Relaxed crystal structures

Na3Sc2(BO3)3 (R-3c), relaxed in r2SCAN:
{"group": "R-3c", "cell": {"a": 8.581, "c": 20.012}, "sites": [["Na", "18e", 0.3326, 0, 0.25], ["Sc", "12c", 0, 0, 0.1726], ["B", "18e", 0.6597, 0, 0.25], ["O", "18e", 0.8207, 0, 0.25], ["O", "36f", 0.0302, 0.2203, 0.125]]}

NaBa2O(BO3) (C2/c), relaxed in r2SCAN:
{"group": "C2/c", "cell": {"a": 12.367, "b": 7.805, "c": 7.184, "beta": 132.78}, "sites": [["Na", "4e", 0, 0.8537, 0.25], ["Ba", "8f", 0.2167, 0.4487, 0.241], ["B", "4e", 0, 0.2338, 0.25], ["O", "4e", 0, 0.4122, 0.25], ["O", "8f", 0.0899, 0.145, 0.2333], ["O", "4c", 0.25, 0.25, 0]]}

Na3Nb3O6(BO3)2 (P31m), relaxed in r2SCAN:
{"group": "P31m", "cell": {"a": 8.708, "c": 3.947}, "sites": [["Na", "3c", 0.5931, 0, 0.69], ["Nb", "3c", 0.2478, 0, 0.1018], ["B", "2b", "1/3", "2/3", 0.0491], ["O", "3c", 0.261, 0, 0.5611], ["O", "3c", 0.8121, 0, 1.0599], ["O", "6d", 0.5079, 0.1797, 0.0437]]}

Na3Nb3O6(BO3)2 (Cc), relaxed in r2SCAN:
{"group": "Cc", "cell": {"a": 8.355, "b": 14.709, "c": 7.704, "beta": 87.37}, "sites": [["Na", "4a", 0, -0.0103, 0], ["Na", "4a", 0.0995, 0.301, 0.4811], ["Na", "4a", 0.0984, 0.2932, -0.0047], ["Nb", "4a", 0.1551, 0.4977, 0.7233], ["Nb", "4a", 0.2632, 0.1239, 0.7476], ["Nb", "4a", 0.2787, 0.1323, 0.251], ["B", "4a", 0.3957, 0.3311, 0.7507], ["B", "4a", 0.4, 0.3421, 0.2842], ["O", "4a", -0.0144, 0.4066, 0.213], ["O", "4a", 0.0558, 0.1885, 0.2365], ["O", "4a", 0.0403, 0.1323, 0.8559], ["O", "4a", 0.171, 0.4645, 0.4921], ["O", "4a", 0.2131, 0.0095, 0.2601], ["O", "4a", 0.2011, 0.1314, 0.524], ["O", "4a", 0.3196, 0.1475, 0.0161], ["O", "4a", 0.3456, 0.4192, 0.7752], ["O", "4a", 0.3165, 0.3986, 0.1809], ["O", "4a", 0.2854, 0.2623, 0.7424], ["O", "4a", 0.3457, 0.257, 0.324], ["O", "4a", 0.5014, 0.0926, 0.2968]]}

Na3V3O6(BO3)2 (Cc), relaxed in r2SCAN:
{"group": "Cc", "cell": {"a": 7.903, "b": 13.838, "c": 8.066, "beta": 88.02}, "sites": [["Na", "4a", 0, -0.0081, 0], ["Na", "4a", 0.1106, 0.2981, 0.4681], ["Na", "4a", 0.1132, 0.2977, -0.0078], ["V", "4a", 0.1594, 0.4941, 0.7028], ["V", "4a", 0.2671, 0.1219, 0.7181], ["V", "4a", 0.2907, 0.1354, 0.2302], ["B", "4a", 0.4043, 0.3303, 0.7459], ["B", "4a", 0.4107, 0.3391, 0.2833], ["O", "4a", -0.0182, 0.4067, 0.2132], ["O", "4a", 0.0721, 0.194, 0.2362], ["O", "4a", 0.0615, 0.1258, 0.8412], ["O", "4a", 0.169, 0.4647, 0.5075], ["O", "4a", 0.2263, 0.0182, 0.2449], ["O", "4a", 0.2068, 0.1246, 0.5286], ["O", "4a", 0.3372, 0.1562, 0.0361], ["O", "4a", 0.3563, 0.425, 0.7669], ["O", "4a", 0.3104, 0.3924, 0.1843], ["O", "4a", 0.2847, 0.2586, 0.739], ["O", "4a", 0.3676, 0.2491, 0.3401], ["O", "4a", 0.5171, 0.0869, 0.2864]]}

Na3Nb3O6(BO3)2 (Cm), relaxed in r2SCAN:
{"group": "Cm", "cell": {"a": 8.44, "b": 14.666, "c": 7.716, "beta": 87.68}, "sites": [["Na", "2a", 0.593, 0, 0.29], ["Na", "2a", 0.5719, 0, 0.7302], ["Na", "4b", 0.6851, 0.2909, 0.2406], ["Na", "4b", 0.6858, 0.3045, 0.7587], ["Nb", "2a", 0.2356, 0, -0.013], ["Nb", "2a", 0.2349, 0, 0.4821], ["Nb", "4b", 0.8502, 0.1249, 0.0049], ["Nb", "4b", 0.8679, 0.1289, 0.5039], ["B", "4b", -0.0231, 0.3315, -0.0423], ["B", "4b", -0.006, 0.329, 0.4847], ["O", "2a", 0.3113, 0, 0.2059], ["O", "2a", 0.1912, 0, 0.7147], ["O", "4b", 0.7899, 0.1154, 0.2358], ["O", "4b", 0.9106, 0.1543, 0.7292], ["O", "4b", 0.0753, 0.0955, 0.0169], ["O", "4b", 0.0831, 0.0941, 0.4274], ["O", "2a", 0.7976, 0, 0.9414], ["O", "2a", 0.8006, 0, 0.5239], ["O", "4b", 0.3915, 0.0966, 0.8986], ["O", "4b", 0.415, 0.0903, 0.4946], ["O", "4b", 0.6379, 0.1686, 0.9352], ["O", "4b", 0.6447, 0.176, 0.5437], ["O", "4b", 0.9018, 0.2586, 0.0334], ["O", "4b", 0.9239, 0.2545, 0.4141]]}

Na3Nb3O6(BO3)2 (Pc), relaxed in r2SCAN:
{"group": "Pc", "cell": {"a": 8.365, "b": 14.74, "c": 7.676, "beta": 87.04}, "sites": [["Na", "2a", 0, 0.9914, 0], ["Na", "2a", 0.1024, 0.3002, 0.5165], ["Na", "2a", 0.112, 0.2945, 0.9985], ["Na", "2a", 0.5077, 0.4937, 0.0018], ["Na", "2a", 0.603, 0.8005, 0.4724], ["Na", "2a", 0.6052, 0.7936, 0.9917], ["Nb", "2a", 0.1627, 0.5043, 0.7413], ["Nb", "2a", 0.2664, 0.1227, 0.7576], ["Nb", "2a", 0.2782, 0.1333, 0.2612], ["Nb", "2a", 0.6546, 0.9957, 0.734], ["Nb", "2a", 0.7769, 0.6248, 0.7558], ["Nb", "2a", 0.7795, 0.6284, 0.261], ["B", "2a", 0.4034, 0.3317, 0.7383], ["B", "2a", 0.3998, 0.3408, 0.2677], ["B", "2a", 0.8954, 0.8301, 0.7512], ["B", "2a", 0.9105, 0.8426, 0.2736], ["O", "2a", 0.9927, 0.4076, 0.1863], ["O", "2a", 0.0557, 0.187, 0.2436], ["O", "2a", 0.0414, 0.1367, 0.8668], ["O", "2a", 0.1809, 0.4631, 0.4706], ["O", "2a", 0.2127, 0.0087, 0.2699], ["O", "2a", 0.2014, 0.1323, 0.5341], ["O", "2a", 0.3212, 0.1459, 0.0245], ["O", "2a", 0.3529, 0.4202, 0.7492], ["O", "2a", 0.319, 0.3942, 0.1555], ["O", "2a", 0.2948, 0.2618, 0.7508], ["O", "2a", 0.3392, 0.2594, 0.326], ["O", "2a", 0.498, 0.0932, 0.3107], ["O", "2a", 0.4892, 0.9066, 0.2213], ["O", "2a", 0.5636, 0.6873, 0.2162], ["O", "2a", 0.5435, 0.6344, 0.8286], ["O", "2a", 0.6687, 0.9623, 0.5031], ["O", "2a", 0.7174, 0.5062, 0.2355], ["O", "2a", 0.7152, 0.6341, 0.4982], ["O", "2a", 0.8225, 0.6382, -0.0098], ["O", "2a", 0.8387, 0.9149, 0.793], ["O", "2a", 0.8234, 0.907, 0.1929], ["O", "2a", 0.7886, 0.7617, 0.7199], ["O", "2a", 0.8664, 0.7544, 0.2641], ["O", "2a", 0.0071, 0.5901, 0.2767]]}
